Relaxed structures: amorphous Nb35Si7Te58 oxide

A learned potential made each cell by melting and quenching, and DFT then relaxed it at 0 K.

A cell of the glass, with its volume free (Nb12O70Si2Te18), relaxed in r2SCAN+rVV10:
102
Lattice="11.5763 0 0 0 11.5763 0 0 0 11.5763" pbc="T T T"
O 9.664 8.096 0.072
Te 11.465 8.734 0.143
Te 10.864 0.898 0.157
O 7.278 6.321 0.227
O 0.46 4.963 0.47
Te 3.029 5.841 0.7
O 7.073 8.694 0.933
O 4.688 6.744 0.997
O 11.344 10.32 1.09
O 7.526 2.857 1.168
Te 7.677 0.983 1.267
O 0.656 1.331 1.428
Te 5.706 3.799 1.372
O 3.625 4.21 1.358
Nb 8.419 7.278 1.418
O 9.486 0.941 1.717
O 0.197 7.604 1.692
O 5.033 2.075 1.82
O 9.715 5.783 1.828
Nb 11.457 5.411 2.209
O 2.118 6.13 2.371
O 2.797 8.906 2.416
Te 5.201 9.3 2.728
Te 1.324 0.162 2.819
O 9.021 8.523 2.795
O 7.172 6.619 2.886
O 4.517 11.067 2.892
O 11.479 3.712 3.097
O 2.626 1.466 3.283
Nb 1.519 8.015 3.282
O 6.899 10.026 3.437
Nb 4.564 1.281 3.651
O 6.603 1.504 3.82
O 0.256 9.469 3.786
O 11.462 0.766 3.889
O 9.109 2.585 3.975
O 0.191 6.321 4.001
Si 8.222 9.245 4.002
O 6.985 4.23 4.088
O 4.968 8.309 4.289
O 4.372 3.087 4.468
Nb 10.943 2.589 4.602
Te 2.977 4.324 4.726
O 9.148 5.875 4.683
Te 7.315 6.267 4.723
O 9.261 10.311 4.723
O 4.136 5.764 4.945
O 2.376 7.751 4.875
Te 7.504 2.682 4.969
O 7.781 8.178 5.141
O 2.096 10.905 5.222
O 4.59 0.499 5.376
Te 11.006 9.941 5.423
O 1.087 2.229 5.566
O 10.982 4.215 5.624
Nb 10.795 6.1 5.753
Nb 4.057 7.569 5.941
O 10.842 8.151 5.869
O 9.902 1.794 6.232
O 4.291 9.398 6.518
Nb 3.321 11.077 6.478
O 2.719 4.064 6.583
O 5.362 6.654 7.136
O 0.465 6.07 7.211
O 9.415 6.282 7.205
O 2.828 7.284 7.3
O 2.977 1.256 7.417
Te 1.545 2.455 7.378
O 0.334 0.779 7.722
O 2.148 10.242 7.942
O 8.074 2.623 8.028
O 9.143 9.182 7.974
Te 9.667 1.567 8.075
Te 7.269 9.034 8.189
O 6.188 4.451 8.436
Si 5.194 5.757 8.495
Nb 1.938 6.04 8.484
O 7.23 11.099 8.453
Te 9.788 7.295 8.746
O 10.644 3.039 8.769
O 3.689 5.269 8.806
O 4.52 10.848 8.908
O 7.947 7.284 9.118
Nb 0.929 11.203 9.22
O 5.85 1.762 9.258
O 1.192 4.471 9.494
Te 3.457 9.286 9.485
Te 6.998 3.249 9.673
O 5.496 6.77 9.728
O 11.077 10.265 9.7
O 1.674 7.256 9.751
O 9.985 5.539 9.956
O 6.69 9.257 10.017
Te 6.121 11.504 9.955
Nb 11.148 4.176 10.343
O 0.864 1.109 10.381
O 2.214 10.263 10.495
O 7.911 0.855 10.931
O 5.51 3.737 11.065
O 4.404 8.959 11.166
Nb 5.943 7.726 11.302
O 10.499 2.795 11.505

A cell of the glass, with its volume free (Nb10O67Si2Te19), relaxed in r2SCAN+rVV10:
98
Lattice="11.3193 0 0 0 11.3193 0 0 0 11.3193" pbc="T T T"
O 1.853 10.072 0.033
O 6.219 3.119 0.077
Nb 10.433 4.489 0.055
O 2.408 3.674 0.17
O 10.207 8.438 0.181
O 7.312 8.696 0.425
Te 3.134 8.775 0.52
O 4.613 10.049 0.516
Te 3.707 5.168 0.62
O 9.975 11.151 0.591
Te 7.225 1.574 0.946
Nb 0.001 1.039 1.035
O 10.736 2.775 1.045
O 5.294 6.884 1.144
Nb 8.839 9.583 1.104
O 10.871 5.47 1.649
O 7.681 11.077 1.975
O 4.544 4.188 2.131
O 2.708 5.797 2.11
O 1.388 0.596 2.231
O 5.998 1.541 2.354
O 3.051 9.405 2.43
Te 6.239 7.45 2.644
O 7.532 6.032 2.672
O 9.051 8.862 2.699
Te 3.605 11.177 2.796
O 10.399 0.943 3.071
O 8.776 3.812 3.319
O 11.294 3.675 3.497
Te 0.211 5.514 3.451
O 0.371 9.551 3.498
Nb 3.877 4.953 3.732
O 5.175 10.5 3.657
Nb 6.865 0.314 3.829
Si 8.384 5.276 3.838
O 5.126 6.58 3.877
Nb 0.559 11.22 4.025
O 8.055 1.665 4.246
Nb 9.938 2.465 4.234
O 9.79 6.082 4.156
O 2.573 3.708 4.263
O 2.546 11.133 4.396
O 7.942 10.325 4.607
O 5.221 3.883 4.73
O 2.827 6.254 4.871
Te 9.426 9.198 5.035
O 0.588 1.803 5.069
O 7.557 5.119 5.269
O 7.628 7.885 5.302
Te 2.431 8.049 5.283
O 5.769 1.042 5.399
O 10.431 10.865 5.365
O 0.474 4.889 5.67
O 0.622 7.693 5.664
Nb 1.92 2.929 5.948
Te 6.617 3.566 5.902
O 9.648 2.826 6.001
O 3.196 1.682 6.306
Te 6.134 8.039 6.428
Te 4.564 0.11 6.567
O 6.113 9.905 6.656
Te 11.028 6.15 6.822
O 3.081 4.246 6.923
O 9.188 9.27 7.039
O 3.001 8.172 7.057
O 5.765 4.548 7.319
O 0.807 2.89 7.569
O 9.959 4.749 7.808
Si 4.222 4.652 7.941
O 5.297 0.889 8.086
Te 10.311 2.915 8.096
O 1.129 6.196 8.051
O 6.995 7.575 8.053
Te 8.979 10.743 8.2
O 4.1 6.171 8.47
O 10.813 11.109 8.5
O 2.44 11.169 8.58
O 7.924 2.97 9.035
Nb 2.535 7.263 8.958
O 0.989 8.697 9.208
O 4.227 3.679 9.286
O 6.277 9.676 9.422
Nb 1.108 10.582 9.541
O 8.885 9.658 9.694
Te 10.035 7.714 9.777
O 3.604 8.634 9.827
O 10.981 3.442 9.889
Te 2.754 2.535 9.971
Te 6.552 7.89 10.019
Te 7.078 4.191 10.094
O 8.27 6.953 10.105
Te 4.938 11.026 10.062
O 10.779 6.065 10.389
O 2.369 6.39 10.579
O 0.892 0.993 10.673
O 6.53 0.469 10.864
O 3.89 1.432 10.927
O 8.576 4.419 11.313

A cell of the glass, with its volume free (Nb12O70Si2Te18), relaxed in r2SCAN+rVV10:
102
Lattice="11.5714 0 0 0 11.5714 0 0 0 11.5714" pbc="T T T"
O 1.876 11 0.091
O 3.343 4.574 0.189
O 1.135 6.733 0.345
O 6.41 1.821 0.482
O 1.577 2.432 0.532
Te 3.61 10.173 0.703
Te 10.52 3.258 1.087
O 8.622 3.261 1.329
O 3.727 6.801 1.283
O 5.992 4.578 1.387
Te 1.666 0.928 1.605
O 8.348 10.332 1.585
O 3.501 0.459 1.677
Te 4.266 5.015 2.002
Nb 6.879 2.626 2.101
O 11.272 8.411 2.181
O 11.054 5.613 2.327
Te 0.866 6.911 2.263
O 2.742 9.395 2.37
O 5.372 10.477 2.622
O 11.034 2.415 2.68
O 5.013 2.656 2.805
O 7.245 0.914 2.874
Te 7.123 6.582 3.119
O 7.122 8.43 3.063
Nb 7.052 10.546 3.131
O 2.252 2.271 3.158
O 5.248 6.368 3.231
Te 11.076 10.092 3.401
O 7.641 3.472 3.746
Te 3.949 8.86 3.871
O 0.178 0.425 4.241
Te 3.89 2.059 4.269
O 0.13 6.837 4.445
Te 10.441 5.42 4.461
O 2.713 7.607 4.533
O 0.879 9.502 4.536
O 9.644 9.602 4.533
Nb 0.542 2.199 4.622
O 0.236 4.17 4.689
O 4.006 3.827 4.902
O 7.316 6.23 4.962
O 3.505 10.444 4.973
O 6.856 10.366 4.967
Si 7.916 2.966 5.241
O 8.6 1.486 5.372
O 2.124 1.996 5.602
O 5.297 8.052 5.797
Nb 1.263 7.628 5.916
O 9.027 3.924 5.959
O 6.6 3.174 6.143
Te 1.939 10.805 6.1
O 11.078 2.092 6.247
O 5.89 0.713 6.263
O 10.351 5.864 6.41
O 8.025 8.258 6.506
Nb 6.388 6.891 6.601
O 11.124 8.268 6.571
Nb 9.571 9.253 6.637
O 10.641 10.977 6.655
Te 6.375 10.565 6.837
Nb 9.699 0.998 6.918
Te 3.518 4.328 6.899
O 1.839 6.317 6.938
O 2.102 9.096 6.864
O 5.008 5.489 7.007
Si 9.185 4.996 7.196
O 8.232 10.891 7.171
O 4.387 2.745 7.467
O 7.817 5.685 7.618
Nb 6.191 2.095 7.686
O 2.947 11.34 7.705
O 8.204 1.982 7.94
O 6.249 7.776 8.412
O 9.972 4.399 8.522
Te 0.328 4.928 8.592
O 9.755 9.045 8.627
O 5.967 0.315 8.661
O 10.365 1.174 8.809
O 3.048 4.344 9.008
O 0.069 6.606 9.248
O 0.687 10.312 9.194
O 1.819 1.576 9.537
O 6.291 2.601 9.521
Nb 2.268 11.424 9.482
Te 9.126 2.047 9.923
Te 6.804 6.988 10.016
Te 11.073 9.02 9.954
O 0.693 4.019 10.234
O 3.983 11.24 10.296
O 8.094 0.522 10.362
Nb 5.644 0.997 10.491
Nb 2.616 3.294 10.501
O 4.086 2.141 10.715
O 5.19 7.197 10.847
O 7.706 8.519 10.779
O 10.015 10.237 10.951
Te 2.945 6.85 11.078
O 2.758 8.736 11.068
Nb 8.078 10.32 11.349
O 6.261 10.844 11.342
O 10.347 1.685 11.543

A cell of the glass, with its volume free (Nb10O67Si3Te18), relaxed in r2SCAN+rVV10:
98
Lattice="11.3754 0 0 0 11.3754 0 0 0 11.3754" pbc="T T T"
O 2.333 8.42 0.064
O 4.874 0.91 0.285
Nb 3.602 4.391 0.347
Te 6.836 8.862 0.325
Te 10.085 11.36 0.363
O 1.625 4.075 0.592
O 5.014 8.548 0.842
Nb 6.842 0.84 0.909
Nb 8.365 5.433 0.913
O 5.331 4.131 0.985
O 10.309 4.257 1.075
O 11.349 8.612 1.209
Te 3.258 1.011 1.25
O 8.811 1.006 1.335
O 3.408 6.242 1.313
O 6.93 6.344 1.319
Si 11.159 6.974 1.289
O 6.763 10.451 1.524
Te 1.605 9.517 1.604
O 9.606 6.747 1.655
O 3.436 2.696 2.061
O 6.308 2.018 2.263
O 7.883 4.155 2.403
O 0.804 6.458 2.426
O 3.992 11.135 2.474
O 2.613 8.466 2.752
Te 6.109 3.814 2.892
O 1.803 1.169 3.198
Nb 2.5 6.571 3.325
O 0.624 10.095 3.276
Te 10.153 2.92 3.519
O 0.522 3.611 3.457
O 2.844 4.738 3.454
O 10.596 1.115 3.886
Nb 2.32 2.973 3.941
O 4.347 6.845 4.05
O 5.087 9.418 4.071
Si 4.331 10.864 4.077
O 7.6 8.048 4.37
Te 1.047 0.014 4.585
O 5.421 0.534 4.596
O 6.872 2.87 4.593
O 4.108 2.74 4.686
O 9.562 9.931 4.757
O 2.929 10.842 4.892
O 1.617 6.813 5.032
Te 9.293 7.886 5.042
Te 8.59 0.085 5.205
Te 5.395 7.922 5.15
O 9.745 3.438 5.299
O 1.623 2.296 5.542
Te 5.562 2.169 5.758
O 8.92 6.004 5.751
O 0.514 4.693 6.252
O 7.314 10.769 6.413
O 9.876 0.669 6.461
O 5.583 4.13 6.525
O 3.949 8.436 6.477
O 2.917 4.732 6.608
Nb 9.815 4.719 6.803
Te 1.355 6.353 6.884
O 0.537 8.459 6.97
O 9.067 8.459 6.966
Nb 1.388 3.117 7.457
O 3.409 2.341 7.706
O 10.766 3.038 7.736
O 10.778 6.234 7.691
O 5.068 6.485 7.695
Te 4.378 4.607 7.879
Si 4.6 8.062 7.94
O 6.09 8.81 7.904
O 5.245 11.367 8.132
O 0.979 1.311 8.178
O 8.538 4.395 8.154
Te 10.532 8.577 8.222
Nb 10.441 1.089 8.272
Te 6.856 10.49 8.449
O 10.546 10.479 8.418
O 8.598 1.801 8.486
O 5.671 2.448 8.94
O 1.6 4.218 8.857
Te 7.272 6.39 9.095
Te 4.106 1.425 9.239
O 3.711 8.224 9.253
O 6.368 4.765 9.356
Nb 7.507 3.027 9.462
O 10.45 1.174 10.299
O 3.776 5.653 10.33
O 6.052 7.294 10.285
O 6.195 10.029 10.343
O 3.549 2.904 10.505
O 8.583 6.275 10.46
O 7.208 1.319 10.564
O 8.142 3.764 10.998
Te 0.065 4.408 10.986
O 8.96 10.15 10.96
Nb 3.888 7.462 11.124
O 0.186 6.332 11.19

A cell of the glass, with its volume free (Nb12O70Si2Te18), relaxed in r2SCAN+rVV10:
102
Lattice="11.5128 0 0 0 11.5128 0 0 0 11.5128" pbc="T T T"
Te 6.481 8.689 0.025
O 10.684 5.768 0.069
O 0.816 3.861 0.196
O 6.493 5.79 0.16
O 10.137 2.689 0.297
O 3.487 5.278 0.351
Nb 1.704 5.551 0.449
O 1.349 7.433 0.395
O 4.997 3.067 0.511
O 8.683 7.72 0.536
O 2.808 10.907 0.456
O 7.64 10.089 0.563
Te 8.304 1.788 0.7
Nb 8.637 5.921 0.844
O 2.409 2.107 0.982
Nb 0.404 1.993 1.208
O 3.683 8.389 1.194
O 11.043 8.96 1.196
O 9.549 0.394 1.329
Nb 9.396 9.994 1.26
O 7.039 0.828 1.936
Te 4.006 2.021 1.897
O 6.176 8.349 1.936
O 0.603 0.227 2.024
O 8.213 3.012 2.157
O 1.549 5.545 2.366
O 9.945 5.703 2.4
O 7.529 5.761 2.381
Te 1.918 10.474 2.394
O 0.033 2.743 2.702
Nb 4.516 7.973 2.853
O 3.621 3.507 2.988
O 9.26 9.418 3.059
O 3.098 0.228 3.197
Te 6.894 1.965 3.476
O 4.578 6.253 3.516
O 2.498 7.982 3.505
Te 1.067 6.812 3.681
Te 8.796 5.414 3.877
O 4.802 9.299 4.188
O 1.075 10.302 4.254
O 6.606 0.158 4.362
O 8.509 7.238 4.427
O 8.432 1.867 4.534
Si 9.152 8.733 4.546
Nb 3.557 4.612 4.603
O 10.55 5.402 4.935
O 1.927 5.721 4.936
O 10.074 11.494 5.021
O 5.46 4.068 5.169
O 10.594 8.54 5.307
Nb 4.932 10.891 5.316
O 4.584 1.376 5.443
O 8.149 9.661 5.406
Nb 8.439 0.101 5.533
Te 1.491 0.155 5.473
O 2.927 3.375 5.693
O 3.072 10.798 6.026
Te 6.002 6.01 6.118
O 4.14 5.9 6.314
O 5.842 10.478 6.72
Te 4.979 2.643 6.765
Nb 10.646 5.146 6.806
O 0.44 10.817 6.816
O 6.754 1.875 6.888
O 0.222 3.535 6.895
O 8.732 5.347 6.91
Te 0.218 8.829 6.854
O 0.144 6.569 7.254
O 6.019 7.551 7.414
O 8.711 0.273 7.452
O 6.403 4.858 7.569
O 1.83 1.52 8.013
Si 1.15 3.033 8.116
Te 7.708 8.229 8.071
O 10.447 8.984 8.131
O 2.506 3.979 8.294
O 4.587 1.366 8.446
O 8.597 2.899 8.481
Te 2.739 5.865 8.508
Te 7.641 1.278 8.646
Nb 7.997 4.774 8.75
O 10.095 4.949 8.865
O 7.901 6.673 9.215
O 3.173 10.736 9.273
O 0.225 3.029 9.42
O 7.142 9.349 9.402
Te 3.078 1.054 9.491
O 4.327 5.629 9.459
Te 10.811 11.358 9.649
O 6.432 3.871 9.752
O 1.474 5.806 9.912
O 9.165 0.812 9.96
O 1.059 9.477 10.229
Nb 10.627 4.166 10.575
O 8.632 4.548 10.848
O 10.009 9.995 10.763
O 0.321 0.727 10.901
Te 11.368 8.23 10.923
Te 3.314 9.424 10.945
Nb 5.268 4.678 10.979
O 5.172 10.071 11.215

A cell of the glass, with its volume free (Nb10O67Si2Te19), relaxed in r2SCAN+rVV10:
98
Lattice="11.4318 0 0 0 11.4318 0 0 0 11.4318" pbc="T T T"
O 3.432 4.442 0.016
Te 6.133 2.227 0.068
Te 3.562 10.429 0.188
O 5.05 6.662 0.538
O 5.988 4.028 0.573
Te 10.368 5.405 0.629
O 0.955 7.746 0.702
Te 6.481 7.852 0.693
O 11.195 10.439 0.862
O 9.139 4.149 1.292
O 8.96 0.609 1.405
O 0.103 1.627 1.438
O 7.473 6.31 1.363
Nb 10.512 8.668 1.417
O 0.442 4.654 1.513
Nb 4.176 5.225 1.53
O 4.799 1.74 1.649
O 2.853 9.496 1.651
O 10.127 6.77 1.919
O 3.077 6.706 1.96
O 8.888 9.366 2.053
Nb 7.388 4.53 2.183
O 7.159 2.633 2.525
Nb 1.997 8.045 2.708
O 2.818 4.29 2.842
O 6.648 11.357 2.828
Te 0.806 0.559 2.904
O 5.469 4.9 2.877
O 0.273 8.878 2.921
Nb 8.614 11.132 2.874
O 5.553 8.502 3.122
Te 5.648 1.47 3.301
O 10.541 0 3.563
Te 1.107 4.614 3.55
O 1.09 6.501 3.606
O 3.932 0.374 3.652
O 7.944 4.887 3.876
O 1.134 1.955 4.027
O 2.895 8.658 4.227
O 8.41 0.758 4.614
Te 8.174 7.774 4.678
Nb 4.848 8.385 4.714
O 8.786 9.548 4.682
O 4.429 6.497 4.909
Te 4.485 4.685 5.348
Te 3.33 0.027 5.42
Te 7.659 3.459 5.49
O 2.172 4.837 5.468
O 6.565 8.094 5.67
O 4.661 10.12 5.672
Te 9.536 0.056 5.949
O 9.138 4.438 6.003
O 6.349 4.775 6.004
O 9.058 7.055 6.141
O 4.088 1.464 6.312
Te 0.842 8.472 6.332
O 9.859 1.829 6.586
O 0.207 6.509 6.673
O 2.458 7.442 6.834
O 7.946 11.015 6.908
O 7.223 2.561 7.207
O 4.017 5.032 7.157
O 0.026 4.172 7.349
Te 2.018 5.573 7.253
Nb 9.937 5.595 7.319
O 10.717 8.918 7.332
O 1.669 9.914 7.385
O 0.55 1.133 8.062
Nb 10.596 2.725 8.284
O 6.113 9.47 8.303
Si 7.355 10.52 8.337
O 9.36 4.292 8.562
Te 6.002 7.546 8.59
Si 7.51 1.995 8.695
Te 4.114 2.052 8.692
O 9.538 6.906 8.669
O 3.257 0.39 8.802
Nb 1.355 11.14 8.865
O 6.799 0.499 8.968
O 9.063 1.759 9.073
O 2.581 3.15 9.067
O 4.27 7.481 9.056
O 8.565 9.751 9.11
Nb 10.124 8.645 9.197
O 0.652 7.743 9.306
O 11.189 10.327 9.522
O 6.693 2.962 9.715
O 11.347 2.875 10.022
O 1.17 5.261 10.287
O 6.962 7.533 10.28
O 2.415 9.524 10.333
Te 1.989 7.466 10.542
O 4.441 1.877 10.613
O 1.29 0.588 10.709
Te 1.747 3.567 10.846
O 9.97 8.258 11.057
Te 10.89 0.617 11.33
O 5.106 9.458 11.374
